Relaxed point defects in AlGeSe (R-3m)

Each is one defect in a periodic cell, named by the atoms that it adds and removes. Nearby atoms may have rearranged, and its site needn't be the most stable one. Unless it was free, the lattice is the bulk crystal's, which may come from another functional.

Ge in place of one Al atom (Al15Ge17Se16, charge -3), loosely relaxed in r2SCAN+rVV10:
48
Lattice="1.9295 -10.0258 0 -9.6473 -3.3419 0 0 -4.4559 -11.2652" pbc="T T T"
Ge -7.716 -13.354 -10.876
Ge -5.8 -16.716 -10.787
Ge -0.004 -13.37 -10.831
Ge -3.851 -13.338 -10.798
Ge -5.748 -10.043 -10.805
Ge -3.841 -6.708 -10.83
Ge -0.006 -6.708 -10.813
Ge -1.93 -10.014 -10.644
Al -7.712 -13.377 -8.44
Al -3.887 -13.355 -8.356
Al -0.003 -13.376 -8.386
Al -5.761 -10.075 -8.371
Al -3.86 -6.717 -8.396
Al -0.027 -6.698 -8.374
Al -1.972 -10.041 -8.252
Al -7.75 -6.695 -8.347
Se -5.799 -14.492 -7.281
Se -7.717 -11.169 -7.331
Se 0.029 -11.142 -7.313
Se -5.796 -7.833 -7.322
Se -3.874 -4.478 -7.333
Se -0.017 -4.47 -7.255
Se -3.891 -11.184 -7.164
Se -1.949 -7.789 -7.245
Se -2.266 -2.945 -4.294
Se 0.138 -7.118 -4.232
Se -3.895 -6.687 -4.119
Se -7.569 -6.59 -3.983
Se -7.624 -13.451 -3.88
Se -5.753 -10.024 -3.89
Se -3.77 -13.358 -3.772
Se -1.993 -9.793 -3.723
Al -0.071 -11.054 -2.954
Al -5.771 -7.716 -2.977
Ge -0.603 -4.77 -3.007
Al -7.682 -11.211 -2.943
Al -1.871 -7.251 -2.858
Al -3.437 -4.58 -2.918
Al -7.591 -4.523 -2.874
Al -3.797 -11.128 -2.85
Ge -7.717 -11.143 -0.481
Ge -5.767 -7.791 -0.508
Ge -3.807 -4.492 -0.459
Ge -0.07 -4.487 -0.473
Ge -1.921 -1.12 -0.487
Ge -3.864 -11.129 -0.4
Ge -1.93 -7.724 -0.421
Ge -7.705 -4.474 -0.414

Ge in place of one Al atom (Al15Ge17Se16, charge -2, atomic moments summing to 0.5 μB), relaxed in r2SCAN+rVV10:
48
Lattice="1.9295 -10.0258 0 -9.6473 -3.3419 0 0 -4.4559 -11.2652" pbc="T T T"
Ge -5.773 -16.702 -10.815
Ge -7.654 -13.376 -10.823
Ge 0.022 -13.364 -10.833
Ge -3.838 -13.346 -10.806
Ge -5.742 -10.03 -10.822
Ge -3.826 -6.685 -10.841
Ge 0.016 -6.661 -10.832
Ge -1.946 -10.032 -10.666
Al -7.688 -13.382 -8.387
Al -3.872 -13.362 -8.356
Al 0.012 -13.375 -8.384
Al -5.76 -10.056 -8.379
Al -7.721 -6.69 -8.367
Al -3.844 -6.704 -8.4
Al -0.008 -6.683 -8.389
Al -1.969 -10.049 -8.26
Se -5.767 -14.508 -7.263
Se -7.715 -11.151 -7.33
Se 0.027 -11.147 -7.304
Se -5.77 -7.82 -7.326
Se -1.923 -7.788 -7.275
Se -3.852 -4.475 -7.328
Se 0.007 -4.457 -7.283
Se -3.899 -11.183 -7.187
Se 0.117 -6.899 -4.171
Se -2.098 -3.074 -4.224
Se -3.891 -6.673 -4.059
Se -7.652 -13.382 -3.929
Se -3.801 -13.348 -3.864
Se -5.76 -10.003 -3.932
Se -1.967 -9.869 -3.86
Se -7.7 -6.651 -3.925
Al -0.03 -11.075 -2.976
Al -5.828 -7.715 -2.97
Al -3.632 -4.491 -2.951
Al -7.694 -11.15 -2.947
Al -3.817 -11.114 -2.891
Al -1.89 -7.49 -2.897
Al -7.639 -4.525 -2.918
Ge -0.846 -4.92 -2.663
Ge -7.701 -11.135 -0.487
Ge -5.75 -7.786 -0.506
Ge -7.679 -4.45 -0.455
Ge -3.805 -4.463 -0.475
Ge -1.912 -1.103 -0.509
Ge -3.842 -11.121 -0.44
Ge -1.911 -7.751 -0.436
Ge -0.008 -4.484 -0.325

Ge in place of one Se atom (Al16Ge17Se15, charge -2), relaxed in r2SCAN+rVV10:
48
Lattice="1.9295 -10.0258 0 -9.6473 -3.3419 0 0 -4.4559 -11.2652" pbc="T T T"
Ge -1.933 -10.035 -10.867
Ge -7.748 -13.382 -10.842
Ge -3.871 -13.371 -10.841
Ge -5.807 -10.029 -10.814
Ge -3.863 -6.682 -10.818
Ge -0.014 -6.722 -10.765
Ge -5.804 -16.712 -10.741
Ge -0.013 -13.374 -10.724
Al -7.732 -13.387 -8.384
Al -3.88 -13.411 -8.398
Al -5.802 -10.049 -8.362
Al -1.916 -10.038 -8.417
Al -3.867 -6.716 -8.365
Al -7.925 -6.817 -8.259
Al -0.012 -6.517 -8.283
Al 0.179 -13.502 -8.25
Se -5.791 -14.481 -7.363
Se -3.841 -11.173 -7.366
Se -0.022 -11.132 -7.352
Se -1.949 -7.86 -7.361
Se -3.905 -4.484 -7.356
Se -7.699 -11.194 -7.345
Se -5.767 -7.835 -7.344
Ge -0.005 -4.518 -6.905
Se -7.735 -13.362 -3.966
Se -3.889 -13.347 -3.97
Se -5.811 -10.012 -3.954
Se -1.952 -10.024 -3.968
Se -3.864 -6.668 -3.961
Se -0.008 -6.695 -3.998
Se -7.708 -6.637 -3.971
Se -1.973 -3.301 -3.959
Al -0.009 -4.446 -2.971
Al -7.739 -11.146 -2.873
Al -3.879 -11.131 -2.879
Al -0.015 -11.117 -2.863
Al -5.799 -7.775 -2.895
Al -1.92 -7.799 -2.896
Al -7.731 -4.434 -2.859
Al -3.883 -4.435 -2.894
Ge -5.813 -7.799 -0.459
Ge -1.917 -7.825 -0.455
Ge -3.883 -4.455 -0.459
Ge -0.012 -4.449 -0.518
Ge -7.738 -11.172 -0.433
Ge -3.889 -11.158 -0.442
Ge -7.756 -4.448 -0.42
Ge -1.923 -1.103 -0.425

Se in place of one Al atom (Al15Ge16Se17, charge -1), relaxed in r2SCAN+rVV10:
48
Lattice="1.9295 -10.0258 0 -9.6473 -3.3419 0 0 -4.4559 -11.2652" pbc="T T T"
Ge -7.694 -13.377 -10.884
Ge -0.034 -6.699 -10.879
Ge -5.793 -16.778 -10.773
Ge -3.905 -13.383 -10.809
Ge -0.014 -13.36 -10.767
Ge -5.797 -10.04 -10.81
Ge -3.867 -6.69 -10.778
Ge -2.043 -10.081 -10.666
Al -7.746 -13.387 -8.425
Al -3.903 -13.385 -8.361
Al -5.795 -10.057 -8.363
Al -0.035 -6.736 -8.409
Al -0.024 -13.395 -8.33
Al -7.746 -6.746 -8.331
Al -3.878 -6.716 -8.338
Al -1.995 -10.065 -8.247
Se -5.835 -14.514 -7.325
Se -7.742 -11.179 -7.329
Se -0.001 -11.152 -7.286
Se -5.795 -7.844 -7.272
Se -1.939 -7.814 -7.253
Se -3.897 -4.48 -7.287
Se -0.034 -4.531 -7.282
Se -3.919 -11.194 -7.209
Se -7.538 -6.585 -4.118
Se -2.211 -3.022 -4.096
Se 0.131 -6.997 -4.021
Se -3.788 -6.597 -3.969
Se -7.689 -13.412 -3.922
Se -3.892 -13.303 -3.894
Se -5.777 -9.996 -3.911
Se -2.018 -9.891 -3.869
Al -5.793 -7.676 -3
Al -7.675 -4.561 -2.955
Al -7.624 -11.223 -2.861
Al -3.864 -11.108 -2.858
Al -0.077 -11.015 -2.898
Al -3.815 -4.37 -2.915
Al -1.886 -7.627 -2.847
Se -0.648 -4.845 -2.733
Ge -5.782 -7.774 -0.534
Ge -7.725 -4.498 -0.493
Ge -7.707 -11.182 -0.419
Ge -3.886 -11.166 -0.411
Ge -1.959 -7.802 -0.402
Ge -3.871 -4.451 -0.443
Ge -1.972 -1.087 -0.449
Ge -0.119 -4.55 -0.323

Se in place of one Al atom (Al15Ge16Se17, charge -3), relaxed in r2SCAN+rVV10:
48
Lattice="1.9295 -10.0258 0 -9.6473 -3.3419 0 0 -4.4559 -11.2652" pbc="T T T"
Ge -7.689 -13.362 -10.959
Ge -3.859 -13.335 -10.858
Ge -5.806 -16.744 -10.822
Ge 0.007 -13.372 -10.793
Ge -5.772 -10.024 -10.831
Ge -3.836 -6.699 -10.83
Ge -2.059 -10.043 -10.674
Ge -0.041 -6.584 -10.628
Al -7.706 -13.346 -8.515
Al -3.89 -13.352 -8.417
Al -5.761 -10.06 -8.391
Al -7.756 -6.713 -8.376
Al -3.86 -6.728 -8.411
Al 0.001 -13.377 -8.348
Al -2.007 -10.029 -8.27
Al -0.019 -6.635 -8.217
Se -5.816 -14.479 -7.367
Se 0.023 -11.085 -7.394
Se -3.909 -4.495 -7.382
Se -7.689 -11.176 -7.322
Se -5.79 -7.831 -7.333
Se -3.9 -11.19 -7.191
Se -1.967 -7.798 -7.22
Se -0.005 -4.41 -7.168
Se -2.515 -2.972 -4.711
Se 0.114 -6.908 -4.094
Se -7.442 -6.624 -4.136
Se -7.634 -13.534 -3.918
Se -5.743 -10.043 -3.88
Se -3.652 -6.651 -3.934
Se -3.831 -13.382 -3.767
Se -1.884 -10.034 -3.742
Al -7.741 -11.25 -2.989
Al -5.696 -7.693 -3.03
Al -3.387 -4.369 -2.979
Al 0.206 -11.594 -2.938
Al -3.81 -11.159 -2.861
Al -1.737 -7.782 -2.921
Al -7.628 -4.61 -2.923
Se -0.82 -3.954 -2.373
Ge -5.761 -7.752 -0.572
Ge -7.727 -11.175 -0.519
Ge -3.867 -4.446 -0.535
Ge -1.923 -1.103 -0.489
Ge -3.866 -11.143 -0.411
Ge -1.895 -7.752 -0.447
Ge -7.754 -4.513 -0.442
Ge -0.122 -4.39 -0.138

Se in place of one Al atom (Al15Ge16Se17, charge -2, atomic moments summing to 0.6 μB), loosely relaxed in r2SCAN+rVV10:
48
Lattice="1.9295 -10.0258 0 -9.6473 -3.3419 0 0 -4.4559 -11.2652" pbc="T T T"
Ge -7.678 -13.413 -10.851
Ge -5.849 -16.769 -10.834
Ge -3.91 -13.385 -10.819
Ge -0.015 -13.395 -10.818
Ge -5.787 -10.038 -10.82
Ge -3.868 -6.692 -10.806
Ge -0.066 -6.695 -10.804
Ge -2.098 -10.12 -10.542
Al -7.716 -13.41 -8.411
Al -3.912 -13.376 -8.366
Al -0.02 -13.401 -8.371
Al -5.78 -10.066 -8.375
Al -7.782 -6.728 -8.385
Al -3.883 -6.712 -8.376
Al -0.056 -6.709 -8.352
Al -2.041 -10.076 -8.151
Se -7.732 -11.183 -7.354
Se -5.816 -14.532 -7.298
Se 0.002 -11.159 -7.305
Se -5.819 -7.829 -7.331
Se -3.9 -4.48 -7.323
Se -0.036 -4.495 -7.26
Se -1.979 -7.8 -7.225
Se -3.962 -11.219 -7.132
Se 0.126 -7.08 -4.334
Se -2.262 -3.005 -4.331
Se -7.55 -6.616 -4.079
Se -7.651 -13.433 -3.918
Se -5.754 -9.987 -3.913
Se -3.762 -6.579 -3.945
Se -3.853 -13.326 -3.807
Se -1.997 -9.814 -3.755
Al -7.72 -11.167 -3.004
Al -0.07 -11.099 -3.006
Al -5.767 -7.674 -2.998
Al -3.836 -11.095 -2.858
Al -7.661 -4.577 -2.932
Al -3.632 -4.357 -2.923
Al -1.728 -7.373 -2.825
Se -0.671 -4.871 -2.409
Ge -7.757 -11.168 -0.526
Ge -5.796 -7.778 -0.533
Ge -7.752 -4.529 -0.465
Ge -1.966 -1.128 -0.523
Ge -3.906 -11.173 -0.414
Ge -1.961 -7.791 -0.398
Ge -3.844 -4.463 -0.444
Ge -0.145 -4.575 -0.107

Se in place of one Ge atom (Al16Ge15Se17, charge -2), loosely relaxed in r2SCAN+rVV10:
48
Lattice="1.9295 -10.0258 0 -9.6473 -3.3419 0 0 -4.4559 -11.2652" pbc="T T T"
Ge -0.002 -6.752 -11.132
Ge -5.86 -16.62 -10.798
Ge -3.87 -13.262 -10.762
Ge -5.744 -9.983 -10.776
Ge -3.863 -6.648 -10.793
Ge 0.014 -13.36 -10.744
Ge -7.765 -13.303 -10.475
Ge -1.899 -9.975 -10.422
Al -0.031 -8.475 -9.388
Al -3.786 -6.79 -8.351
Al -3.862 -13.423 -8.281
Al 0.097 -13.424 -8.278
Al -5.894 -10.162 -8.323
Al -7.771 -6.751 -8.314
Al -7.489 -13.572 -8.103
Al -2.208 -10.222 -8.057
Se -7.865 -11.269 -7.432
Se -5.767 -7.889 -7.353
Se -1.855 -7.916 -7.41
Se -3.816 -4.533 -7.306
Se 0.034 -4.521 -7.335
Se -0.026 -11.21 -7.223
Se -5.591 -14.662 -7.056
Se -4.106 -11.322 -7.01
Se -0.003 -6.617 -4.155
Se -7.527 -6.477 -4.166
Se -2.044 -3.124 -4.224
Se -7.684 -13.213 -3.897
Se -3.753 -13.224 -3.861
Se -5.8 -9.901 -3.901
Se -1.95 -9.817 -3.912
Se -3.852 -6.577 -3.854
Al 0.034 -4.227 -3.551
Al -0.014 -11.018 -2.956
Al -7.644 -4.337 -2.904
Al -3.835 -10.992 -2.822
Al -7.771 -10.941 -2.843
Al -5.842 -7.689 -2.794
Al -1.864 -7.582 -2.796
Al -3.717 -4.346 -2.805
Se -0.072 -4.333 -1.285
Ge -7.669 -4.399 -0.468
Ge -1.975 -1.062 -0.516
Ge -3.875 -11.062 -0.382
Ge -7.806 -10.969 -0.377
Ge -5.897 -7.772 -0.34
Ge -1.877 -7.65 -0.313
Ge -3.742 -4.449 -0.339

Se in place of one Ge atom (Al16Ge15Se17, charge -4), loosely relaxed in r2SCAN+rVV10:
48
Lattice="1.9295 -10.0258 0 -9.6473 -3.3419 0 0 -4.4559 -11.2652" pbc="T T T"
Ge 0.04 -7.271 -10.91
Ge -5.869 -16.746 -10.838
Ge -3.946 -13.38 -10.793
Ge 0.013 -13.45 -10.818
Ge -5.73 -10.023 -10.845
Ge -3.806 -6.708 -10.826
Ge -8.112 -13.164 -10.741
Ge -1.645 -9.986 -10.551
Al -0.009 -6.795 -8.497
Al -7.654 -13.491 -8.384
Al 0.001 -13.37 -8.368
Al -5.787 -10.141 -8.39
Al -3.839 -6.764 -8.395
Al -7.748 -6.728 -8.374
Al -3.924 -13.404 -8.324
Al -2.086 -10.177 -8.219
Se -7.693 -11.224 -7.308
Se -5.795 -7.872 -7.345
Se -1.97 -7.857 -7.263
Se -3.876 -4.51 -7.334
Se -0.008 -4.51 -7.26
Se -5.74 -14.606 -7.172
Se -0.001 -11.194 -7.232
Se -4.017 -11.281 -7.058
Se 0.065 -6.977 -4.569
Se -2.029 -3.193 -4.211
Se -7.561 -6.569 -4.111
Se -5.764 -9.965 -3.869
Al 0.019 -4.572 -3.922
Se -7.692 -13.294 -3.849
Se -3.826 -13.346 -3.783
Se -1.898 -9.901 -3.754
Se -3.787 -6.603 -3.839
Al -3.79 -11.074 -2.808
Al 0.017 -11.111 -2.835
Al -7.859 -10.912 -2.84
Al -5.767 -7.744 -2.8
Al -7.737 -4.436 -2.783
Al -3.696 -4.401 -2.779
Al -1.616 -7.213 -2.65
Se -0.272 -5.223 -1.759
Ge -3.878 -11.179 -0.375
Ge -5.955 -7.845 -0.356
Ge -1.758 -1.246 -0.377
Ge -7.78 -10.995 -0.346
Ge -1.959 -7.77 -0.253
Ge -7.824 -4.577 -0.338
Ge -3.662 -4.542 -0.308

Se in place of one Ge atom (Al16Ge15Se17, charge +1, atomic moments summing to 0.4 μB), relaxed in r2SCAN+rVV10:
48
Lattice="1.9295 -10.0258 0 -9.6473 -3.3419 0 0 -4.4559 -11.2652" pbc="T T T"
Ge -5.793 -16.705 -10.815
Ge -3.872 -13.37 -10.809
Ge 0.007 -13.375 -10.801
Ge -2.038 -10.096 -10.765
Ge -5.774 -10.029 -10.799
Ge -3.869 -6.677 -10.807
Ge 0.008 -6.564 -10.778
Ge -7.585 -13.446 -10.746
Al -3.858 -13.386 -8.355
Al -7.718 -6.706 -8.361
Al -3.859 -6.704 -8.355
Al -7.727 -13.382 -8.302
Al 0.012 -13.409 -8.347
Al -5.759 -10.045 -8.346
Al -1.867 -10.03 -8.315
Al 0.019 -6.765 -8.324
Se -5.769 -14.516 -7.28
Se -7.682 -11.164 -7.264
Se -3.827 -11.163 -7.296
Se 0.022 -11.191 -7.258
Se -5.778 -7.82 -7.298
Se -1.923 -7.818 -7.273
Se -3.85 -4.484 -7.298
Se 0.018 -4.504 -7.305
Se -7.728 -13.339 -3.985
Se -3.869 -13.342 -4
Se -5.789 -10.001 -3.987
Se -1.939 -9.994 -3.992
Se -7.739 -6.664 -3.98
Se -3.871 -6.657 -3.991
Se -0.01 -6.648 -3.977
Se -1.952 -3.305 -4.005
Al -0.033 -4.418 -3.003
Al -7.711 -11.112 -2.931
Al -3.856 -11.121 -2.92
Al -0.009 -11.103 -2.931
Al -5.792 -7.781 -2.932
Al -1.944 -7.777 -2.924
Al -7.718 -4.427 -2.931
Al -3.877 -4.436 -2.933
Ge -7.734 -11.16 -0.486
Ge -3.869 -11.133 -0.469
Ge -5.779 -7.77 -0.486
Ge -1.92 -7.822 -0.477
Ge -7.687 -4.458 -0.484
Se 0.008 -4.462 -0.5
Ge -3.869 -4.427 -0.483
Ge -1.959 -1.114 -0.482

Se in place of one Ge atom (Al16Ge15Se17, charge -1, atomic moments summing to 0.5 μB), loosely relaxed in r2SCAN+rVV10:
48
Lattice="1.9295 -10.0258 0 -9.6473 -3.3419 0 0 -4.4559 -11.2652" pbc="T T T"
Ge 0.01 -6.686 -11.064
Ge -5.829 -16.612 -10.787
Ge -3.872 -13.259 -10.758
Ge -5.738 -9.987 -10.784
Ge -3.861 -6.656 -10.798
Ge 0.003 -13.372 -10.745
Ge -7.782 -13.326 -10.586
Ge -1.886 -9.984 -10.445
Al -0.07 -8.289 -9.2
Al -3.808 -6.77 -8.354
Al 0.093 -13.455 -8.28
Al -3.865 -13.417 -8.287
Al -5.87 -10.136 -8.332
Al -7.775 -6.761 -8.314
Al -7.602 -13.538 -8.155
Al -2.154 -10.195 -8.056
Se -7.859 -11.245 -7.42
Se -1.871 -7.891 -7.363
Se -5.768 -7.881 -7.339
Se -3.834 -4.53 -7.299
Se 0.034 -4.537 -7.342
Se -0.031 -11.231 -7.216
Se -5.667 -14.619 -7.144
Se -4.074 -11.301 -7.043
Se -7.551 -6.496 -4.155
Se -2.013 -3.166 -4.161
Se 0.002 -6.611 -4.107
Se -7.689 -13.242 -3.926
Se -3.762 -13.238 -3.884
Se -5.799 -9.916 -3.922
Se -1.948 -9.842 -3.922
Se -3.847 -6.594 -3.89
Al 0.05 -4.249 -3.449
Al -0.01 -11.026 -2.954
Al -7.751 -10.986 -2.87
Al -7.65 -4.345 -2.912
Al -3.843 -11.006 -2.837
Al -5.82 -7.697 -2.838
Al -1.877 -7.616 -2.813
Al -3.754 -4.369 -2.828
Se 0.013 -4.326 -1.139
Ge -7.653 -4.38 -0.47
Ge -1.978 -1.069 -0.516
Ge -3.86 -11.053 -0.393
Ge -7.798 -11.035 -0.412
Ge -5.883 -7.764 -0.382
Ge -3.733 -4.453 -0.36
Ge -1.875 -7.661 -0.333

Se in place of one Ge atom (Al16Ge15Se17, charge -3, atomic moments summing to 0.6 μB), loosely relaxed in r2SCAN+rVV10:
48
Lattice="1.9295 -10.0258 0 -9.6473 -3.3419 0 0 -4.4559 -11.2652" pbc="T T T"
Ge -5.916 -16.787 -10.835
Ge -3.922 -13.385 -10.778
Ge 0.039 -13.434 -10.809
Ge -8.018 -13.129 -10.789
Ge -5.745 -10.027 -10.824
Ge -3.84 -6.675 -10.816
Ge -0.047 -7.288 -10.749
Ge -1.812 -9.915 -10.593
Al -7.625 -13.449 -8.41
Al 0.01 -13.368 -8.358
Al -5.764 -10.117 -8.375
Al 0.003 -6.772 -8.357
Al -7.744 -6.728 -8.37
Al -3.842 -6.748 -8.382
Al -3.91 -13.411 -8.322
Al -2.023 -10.089 -8.204
Se -7.653 -11.217 -7.275
Se 0.023 -11.161 -7.269
Se -5.79 -7.858 -7.335
Se -3.864 -4.5 -7.327
Se -5.744 -14.596 -7.187
Se -1.978 -7.823 -7.198
Se -0.001 -4.489 -7.214
Se -3.944 -11.253 -7.119
Se 0.094 -6.997 -4.539
Se -2.034 -3.194 -4.24
Se -7.559 -6.603 -4.125
Se -7.686 -13.352 -3.861
Se -5.74 -9.989 -3.887
Se -3.776 -6.621 -3.858
Al 0.013 -4.583 -3.918
Se -3.861 -13.366 -3.792
Se -1.895 -9.924 -3.73
Al -7.799 -11.003 -2.888
Al -3.788 -11.099 -2.805
Al 0.013 -11.142 -2.834
Al -5.75 -7.766 -2.833
Al -7.745 -4.497 -2.782
Al -3.719 -4.404 -2.85
Al -1.61 -7.21 -2.665
Se -0.347 -5.213 -1.76
Ge -3.915 -11.194 -0.373
Ge -7.777 -10.986 -0.395
Ge -5.882 -7.828 -0.382
Ge -3.761 -4.471 -0.384
Ge -1.78 -1.253 -0.365
Ge -1.931 -7.766 -0.27
Ge -7.867 -4.663 -0.322
